Relaxed structures: R-3m NaInS2(10-14) on Pnma Ba3GeO(010)

2 cells of NaInS2(10-14) on 1 of Ba3GeO(010), with [1-210] along [001]; the film is strained by −1.4% and −4.0% in the plane and +2.0% along its normal. The learned potential PET-MAD placed the film on the substrate, for up to three pairs of terminations. DFT then relaxed up to 6 Å on each side of the interface, with the rest of the substrate held and the rest of the film rigid, and the same atoms of each slab alone.

The interface (30 Ba, 10 Ge, 14 In, 14 Na, 10 O and 28 S atoms), relaxed in r2SCAN+rVV10:
106
Lattice="7.5074 0 0 0 7.5859 0 0 0 60.48" pbc="T T F"
Ba 5.199 1.669 7.425
O 4.145 3.684 7.363
Ba 5.694 5.381 7.533
Ba 2.91 3.92 9.503
Ba 0.664 0.147 9.684
Ge 7.208 3.423 9.661
Ge 3.862 7.307 9.76
Ba 5.333 1.646 11.916
Ba 5.843 5.399 11.891
O 0.057 7.572 12.245
O 3.684 3.782 12.34
Ba 1.61 2.164 12.736
Ba 2.143 5.957 12.736
Ge 3.682 0.236 15.008
Ba 4.296 3.687 15.008
Ge 0.071 4.029 15.008
Ba 6.965 7.48 15.008
Ba 1.61 2.164 17.281
Ba 2.143 5.957 17.281
O 0 0 17.684
O 3.754 3.793 17.684
Ba 5.364 1.629 18.086
Ba 5.897 5.422 18.086
Ba 0.542 0.106 20.359
Ge 7.436 3.557 20.359
Ba 3.212 3.899 20.359
Ge 3.825 7.35 20.359
Ba 5.364 1.629 22.631
Ba 5.897 5.422 22.631
O 0 0 23.034
O 3.754 3.793 23.034
Ba 1.61 2.164 23.437
Ba 2.143 5.957 23.437
Ge 3.682 0.236 25.709
Ba 4.296 3.687 25.709
Ge 0.071 4.029 25.709
Ba 6.965 7.48 25.709
Ba 1.61 2.164 27.982
Ba 2.143 5.957 27.982
O 3.684 3.805 28.391
O 0.071 7.578 28.487
Ba 5.346 1.686 28.785
Ba 5.833 5.433 28.791
Ba 0.712 0.142 31.029
Ge 7.229 3.411 30.995
Ge 3.888 7.35 30.956
Ba 2.876 3.989 31.27
Ba 5.85 5.503 33.023
Ba 5.21 1.743 33.229
O 4.009 3.862 33.588
S 1.452 5.914 35.389
In 3.463 4.235 35.575
S 5.319 6.034 36.018
S 1.692 2.474 36.238
Na 3.338 0.278 36.331
Na 7.337 0.389 36.34
S 5.463 2.466 36.28
In 7.297 4.29 36.359
In 1.73 2.536 38.942
S 3.538 4.303 38.859
S 7.316 4.331 38.897
Na 5.402 6.294 38.926
In 5.379 2.539 38.96
S 3.55 0.695 39.082
S 7.317 0.756 39.076
Na 1.693 6.281 39.068
S 1.676 2.518 41.658
S 5.429 2.518 41.658
In 3.552 0.741 41.76
In 7.306 0.741 41.76
Na 3.553 4.533 41.763
Na 7.306 4.533 41.763
S 1.676 6.551 41.869
S 5.43 6.551 41.869
S 3.553 0.756 44.452
S 7.306 0.756 44.452
Na 1.676 2.772 44.557
Na 5.429 2.772 44.557
In 1.676 6.566 44.554
In 5.429 6.566 44.554
S 3.553 4.789 44.663
S 7.307 4.789 44.663
S 1.676 6.581 47.245
S 5.429 6.581 47.245
In 3.552 4.805 47.347
In 7.306 4.805 47.347
Na 3.553 1.01 47.35
Na 7.306 1.01 47.35
S 1.676 3.028 47.456
S 5.43 3.028 47.456
S 3.552 4.812 50.048
S 7.306 4.812 50.048
S 3.553 1.228 50.135
S 7.307 1.228 50.135
In 1.676 3.049 50.153
In 5.43 3.049 50.153
Na 1.675 6.798 50.198
Na 5.429 6.798 50.198
In 3.552 1.117 52.696
In 7.306 1.117 52.696
S 1.676 2.947 52.822
S 5.43 2.947 52.822
Na 3.554 5.018 52.986
Na 7.307 5.018 52.986
S 1.676 7.069 53.164
S 5.429 7.069 53.164

The strained slab of R-3m NaInS2(10-14) alone (14 In, 14 Na and 28 S atoms), relaxed in r2SCAN+rVV10:
56
Lattice="7.5074 0 0 0 7.5859 0 0 0 30.24" pbc="T T F"
S 1.703 6.089 6.514
S 5.458 6.088 6.513
Na 3.58 0.553 6.686
Na 7.333 0.552 6.69
S 1.703 2.622 6.855
S 5.455 2.622 6.854
In 3.58 4.453 6.98
In 7.335 4.452 6.982
In 1.702 2.52 9.526
In 5.455 2.52 9.526
S 3.579 4.339 9.54
S 7.333 4.339 9.54
Na 1.7 6.356 9.479
Na 5.458 6.356 9.471
S 3.578 0.755 9.628
S 7.331 0.755 9.629
S 1.701 2.538 12.222
S 5.455 2.538 12.222
In 3.578 0.761 12.323
In 7.332 0.761 12.323
Na 3.578 4.553 12.327
Na 7.332 4.553 12.327
S 1.702 6.571 12.432
S 5.456 6.571 12.432
S 3.578 0.776 15.015
S 7.332 0.776 15.015
Na 1.702 2.792 15.12
Na 5.455 2.792 15.12
In 1.701 6.586 15.117
In 5.455 6.586 15.117
S 3.579 4.809 15.226
S 7.333 4.809 15.226
S 1.701 6.601 17.809
S 5.455 6.601 17.809
Na 3.578 1.03 17.914
Na 7.332 1.03 17.914
In 3.578 4.825 17.911
In 7.332 4.825 17.911
S 1.702 3.048 18.019
S 5.456 3.048 18.019
S 3.578 4.832 20.611
S 7.332 4.832 20.611
S 3.579 1.248 20.698
S 7.333 1.248 20.698
In 1.702 3.069 20.716
In 5.455 3.069 20.716
Na 1.701 6.818 20.761
Na 5.455 6.818 20.761
In 3.578 1.137 23.259
In 7.332 1.137 23.259
S 1.702 2.967 23.385
S 5.455 2.967 23.385
Na 3.579 5.038 23.549
Na 7.333 5.038 23.549
S 1.702 7.089 23.727
S 5.455 7.089 23.727
